Relaxed surfaces of Mo3AsSb6 (I4/mmm)

Miller indices refer to the conventional cell with roughly a = 9.5 Å, c = 9.2 Å. A slab's termination, or an adsorbate's site, needn't be the most stable one. Unless it was free, the lattice is the bulk crystal's, which may come from another functional.

A (001) slab with H added as an adsorbate (4 As, 1 H, 12 Mo and 24 Sb atoms), relaxed in RPBE with the first 26 atoms held:
41
Lattice="9.7337 0 0 0 9.7337 0 0 0 23.9985" pbc="T T F"
As 0 4.867 6.332
Sb 1.659 1.482 6.758
Sb 8.075 1.482 6.758
Sb 1.659 8.252 6.758
Sb 8.075 8.252 6.758
Mo 4.867 4.867 7.593
Sb 4.867 2.223 7.786
Sb 4.867 7.511 7.786
Sb 2.248 4.867 8.135
Sb 7.486 4.867 8.135
Mo 0 3.265 8.38
Mo 0 6.469 8.38
Mo 3.533 0 8.645
Mo 6.2 0 8.645
Sb 1.644 1.623 9.916
Sb 8.09 1.623 9.916
Mo 4.867 4.867 9.92
Sb 1.644 8.11 9.916
Sb 8.09 8.11 9.916
As 0 4.867 10.593
As 4.867 0 10.905
Mo 0 0 11.579
Sb 3.223 3.243 11.582
Sb 6.511 3.243 11.582
Sb 3.223 6.49 11.582
Sb 6.511 6.49 11.582
Mo 1.331 4.867 12.856
Mo 8.396 4.867 12.856
Mo 4.849 1.579 13.115
Mo 4.849 8.154 13.116
Sb 2.534 0 13.163
Sb 7.084 0 13.393
Sb 9.721 2.645 13.711
Sb 9.721 7.089 13.713
Mo 9.69 0.001 13.911
Sb 3.191 3.355 14.73
Sb 6.479 3.353 14.725
Sb 3.189 6.383 14.732
Sb 6.478 6.382 14.726
As 4.841 0 15.293
H 6.287 0.003 15.917

A (001) slab with H added as an adsorbate (4 As, 1 H, 12 Mo and 24 Sb atoms), relaxed in RPBE with the first 26 atoms held:
41
Lattice="9.7337 0 0 0 9.7337 0 0 0 23.9985" pbc="T T F"
As 0 4.867 6.332
Sb 1.659 1.482 6.758
Sb 8.075 1.482 6.758
Sb 1.659 8.252 6.758
Sb 8.075 8.252 6.758
Mo 4.867 4.867 7.593
Sb 4.867 2.223 7.786
Sb 4.867 7.511 7.786
Sb 2.248 4.867 8.135
Sb 7.486 4.867 8.135
Mo 0 3.265 8.38
Mo 0 6.469 8.38
Mo 3.533 0 8.645
Mo 6.2 0 8.645
Sb 1.644 1.623 9.916
Sb 8.09 1.623 9.916
Mo 4.867 4.867 9.92
Sb 1.644 8.11 9.916
Sb 8.09 8.11 9.916
As 0 4.867 10.593
As 4.867 0 10.905
Mo 0 0 11.579
Sb 3.223 3.243 11.582
Sb 6.511 3.243 11.582
Sb 3.223 6.49 11.582
Sb 6.511 6.49 11.582
Mo 1.365 4.868 12.882
Mo 8.368 4.867 12.881
Mo 4.867 1.598 13.117
Mo 4.866 8.138 13.114
Sb 2.635 0.001 13.431
Sb 7.096 0 13.436
Sb 0 2.528 13.362
Sb 9.732 7.209 13.358
Mo 9.732 0.001 13.934
H 9.731 4.869 14.227
Sb 3.213 3.373 14.721
Sb 6.524 3.367 14.719
Sb 3.209 6.37 14.723
Sb 6.519 6.364 14.719
As 4.863 9.732 15.198

A (001) slab with H added as an adsorbate (4 As, 1 H, 12 Mo and 24 Sb atoms), relaxed in RPBE with the first 26 atoms held:
41
Lattice="9.7337 0 0 0 9.7337 0 0 0 23.9985" pbc="T T F"
As 0 4.867 6.332
Sb 1.659 1.482 6.758
Sb 8.075 1.482 6.758
Sb 1.659 8.252 6.758
Sb 8.075 8.252 6.758
Mo 4.867 4.867 7.593
Sb 4.867 2.223 7.786
Sb 4.867 7.511 7.786
Sb 2.248 4.867 8.135
Sb 7.486 4.867 8.135
Mo 0 3.265 8.38
Mo 0 6.469 8.38
Mo 3.533 0 8.645
Mo 6.2 0 8.645
Sb 1.644 1.623 9.916
Sb 8.09 1.623 9.916
Mo 4.867 4.867 9.92
Sb 1.644 8.11 9.916
Sb 8.09 8.11 9.916
As 0 4.867 10.593
As 4.867 0 10.905
Mo 0 0 11.579
Sb 3.223 3.243 11.582
Sb 6.511 3.243 11.582
Sb 3.223 6.49 11.582
Sb 6.511 6.49 11.582
Mo 8.409 4.857 12.847
Mo 1.332 4.866 12.853
Mo 4.884 1.571 13.092
Mo 4.889 8.134 13.149
Sb 7.163 0.012 13.272
Sb 2.639 9.7 13.476
Sb 0.01 2.651 13.739
Sb 9.726 7.086 13.705
Mo 0.008 9.731 13.905
Sb 6.546 3.309 14.741
Sb 3.227 3.4 14.745
Sb 6.558 6.287 14.735
Sb 3.184 6.351 14.746
H 5.204 8.449 14.967
As 4.618 0.285 15.327

A (001) slab (4 As, 12 Mo and 24 Sb atoms), relaxed in RPBE with the first 26 atoms held:
40
Lattice="9.7337 0 0 0 9.7337 0 0 0 23.9985" pbc="T T F"
As 0 4.867 6.332
Sb 1.659 1.482 6.758
Sb 8.075 1.482 6.758
Sb 1.659 8.252 6.758
Sb 8.075 8.252 6.758
Mo 4.867 4.867 7.593
Sb 4.867 2.223 7.786
Sb 4.867 7.511 7.786
Sb 2.248 4.867 8.135
Sb 7.486 4.867 8.135
Mo 0 3.265 8.38
Mo 0 6.469 8.38
Mo 3.533 0 8.645
Mo 6.2 0 8.645
Sb 1.644 1.623 9.916
Sb 8.09 1.623 9.916
Mo 4.867 4.867 9.92
Sb 1.644 8.11 9.916
Sb 8.09 8.11 9.916
As 0 4.867 10.593
As 4.867 0 10.905
Mo 0 0 11.579
Sb 3.223 3.243 11.582
Sb 6.511 3.243 11.582
Sb 3.223 6.49 11.582
Sb 6.511 6.49 11.582
Mo 1.331 4.867 12.852
Mo 8.403 4.867 12.852
Mo 4.867 1.599 13.12
Mo 4.867 8.135 13.12
Sb 2.617 0.001 13.358
Sb 7.116 -0.001 13.358
Sb 9.732 2.646 13.719
Sb 0.002 7.088 13.717
Mo 0 0 13.905
Sb 3.205 3.385 14.741
Sb 6.526 3.384 14.741
Sb 3.207 6.349 14.741
Sb 6.528 6.349 14.74
As 4.867 0 15.164

A (211) slab (4 As, 12 Mo and 24 Sb atoms), relaxed in RPBE:
40
Lattice="8.3397 0 0 -0.362 13.5397 0 0 0 22.4711" pbc="T T F"
Sb 7.12 3.434 7.234
Sb 7.127 7.112 8.092
Sb 1.257 2.002 8.16
Sb 3.568 4.937 8.297
Sb 3.347 8.974 8.437
Sb 6.229 0.064 8.497
As 0.962 11.705 8.592
Mo 0.802 4.696 8.673
Mo 3.182 0.003 8.761
Mo 0.609 9.244 8.99
Sb 4.489 2.404 9.628
Sb 4.341 11.379 9.804
Mo 7.344 2.457 9.866
Sb 1.846 6.901 9.888
Mo 4.682 6.942 9.963
Mo 7.192 11.234 10.051
Sb 6.866 5.163 10.362
As 6.781 8.65 10.446
Sb 8.271 0.153 11.026
Sb 1.391 3.539 11.053
Sb 3.09 0.15 11.445
Sb 1.268 10.304 11.418
As 4.218 5.193 12.025
Sb 4.133 8.68 12.109
Mo 3.807 2.609 12.42
Mo 6.317 6.901 12.508
Sb 0.813 6.943 12.583
Mo 3.655 11.386 12.605
Sb 6.658 2.464 12.667
Sb 6.51 11.439 12.843
Mo 2.05 4.6 13.481
Mo 8.179 0.3 13.71
Mo 1.857 9.147 13.798
As 1.697 2.138 13.879
Sb 5.132 0.239 13.974
Sb 7.652 4.869 14.034
Sb 7.431 8.907 14.174
Sb 1.402 11.842 14.312
Sb 3.872 6.732 14.379
Sb 3.879 10.409 15.237

A (112) slab with H added as an adsorbate (4 As, 1 H, 12 Mo and 24 Sb atoms), relaxed in RPBE with the first 22 atoms held:
41
Lattice="8.3397 0 0 0 13.7656 0 0 0 22.3532" pbc="T T F"
As 1.567 10.073 6.182
Sb 2.534 0.193 6.412
Sb 3.846 8.768 6.932
Sb 3.843 5.105 7.029
Sb 6.059 11.741 7.103
Sb 6.052 2.155 7.259
Sb 0.444 6.816 7.34
Mo 5.868 6.883 7.3
Mo 3.318 11.448 7.47
Mo 3.341 2.535 7.743
Sb 7.003 9.227 8.411
Sb 4.358 0.026 8.634
Sb 7.13 4.598 8.554
Mo 1.547 9.249 8.61
Mo 7.078 0.016 8.687
Mo 1.709 4.403 8.769
Sb 0.968 12.039 8.948
Sb 0.928 1.715 8.955
As 3.718 10.319 9.771
Sb 2.32 6.895 9.898
Sb 5.296 6.871 9.955
As 3.898 3.447 10.082
Sb 6.664 12.083 10.841
Sb 6.647 1.735 10.897
Mo 5.896 9.36 11.108
Mo 6.06 4.519 11.246
Mo 0.527 13.746 11.181
Sb 3.247 13.695 11.232
Sb 0.468 9.183 11.286
Sb 0.598 4.51 11.434
Mo 4.28 11.221 12.151
Mo 4.292 2.307 12.37
Mo 1.704 6.862 12.535
Sb 7.168 6.954 12.517
Sb 3.659 8.629 12.746
H 5.844 10.304 12.725
Sb 1.541 11.62 12.666
Sb 1.557 2.018 12.759
Sb 3.748 4.985 12.903
Sb 5.181 13.589 13.401
As 6.015 3.7 13.675

A (112) slab with H added as an adsorbate (4 As, 1 H, 12 Mo and 24 Sb atoms), relaxed in RPBE with the first 22 atoms held:
41
Lattice="8.3397 0 0 0 13.7656 0 0 0 22.3532" pbc="T T F"
As 1.567 10.073 6.182
Sb 2.534 0.193 6.412
Sb 3.846 8.768 6.932
Sb 3.843 5.105 7.029
Sb 6.059 11.741 7.103
Sb 6.052 2.155 7.259
Sb 0.444 6.816 7.34
Mo 5.868 6.883 7.3
Mo 3.318 11.448 7.47
Mo 3.341 2.535 7.743
Sb 7.003 9.227 8.411
Sb 4.358 0.026 8.634
Sb 7.13 4.598 8.554
Mo 1.547 9.249 8.61
Mo 7.078 0.016 8.687
Mo 1.709 4.403 8.769
Sb 0.968 12.039 8.948
Sb 0.928 1.715 8.955
As 3.718 10.319 9.771
Sb 2.32 6.895 9.898
Sb 5.296 6.871 9.955
As 3.898 3.447 10.082
Sb 6.639 1.726 10.904
Sb 6.675 12.026 10.911
Mo 5.99 9.304 11.094
Mo 6.06 4.507 11.244
Mo 0.523 13.737 11.163
Sb 3.243 13.722 11.208
Sb 0.516 9.175 11.279
Sb 0.588 4.517 11.453
Mo 4.263 11.232 12.11
Mo 4.293 2.293 12.38
Sb 7.176 6.93 12.436
Mo 1.729 6.884 12.601
Sb 1.571 11.594 12.596
Sb 1.552 2.006 12.749
Sb 3.815 8.657 12.731
Sb 3.809 4.978 12.943
Sb 5.107 13.558 13.403
As 6.034 3.664 13.692
H 1.207 8.093 13.703

A (112) slab (4 As, 12 Mo and 24 Sb atoms), relaxed in RPBE with the first 22 atoms held:
40
Lattice="8.3397 0 0 0 13.7656 0 0 0 22.3532" pbc="T T F"
As 1.567 10.073 6.182
Sb 2.534 0.193 6.412
Sb 3.846 8.768 6.932
Sb 3.843 5.105 7.029
Sb 6.059 11.741 7.103
Sb 6.052 2.155 7.259
Sb 0.444 6.816 7.34
Mo 5.868 6.883 7.3
Mo 3.318 11.448 7.47
Mo 3.341 2.535 7.743
Sb 7.003 9.227 8.411
Sb 4.358 0.026 8.634
Sb 7.13 4.598 8.554
Mo 1.547 9.249 8.61
Mo 7.078 0.016 8.687
Mo 1.709 4.403 8.769
Sb 0.968 12.039 8.948
Sb 0.928 1.715 8.955
As 3.718 10.319 9.771
Sb 2.32 6.895 9.898
Sb 5.296 6.871 9.955
As 3.898 3.447 10.082
Sb 6.642 1.725 10.912
Sb 6.679 12.05 10.907
Mo 5.913 9.36 11.087
Mo 6.068 4.518 11.246
Mo 0.531 13.748 11.166
Sb 3.251 13.732 11.216
Sb 0.489 9.175 11.295
Sb 0.609 4.536 11.441
Mo 4.272 11.233 12.115
Mo 4.29 2.312 12.383
Sb 7.177 6.952 12.5
Mo 1.748 6.882 12.551
Sb 1.557 11.615 12.602
Sb 1.549 2.021 12.749
Sb 3.767 8.662 12.816
Sb 3.766 4.99 12.919
Sb 5.072 13.572 13.445
As 6.042 3.684 13.671
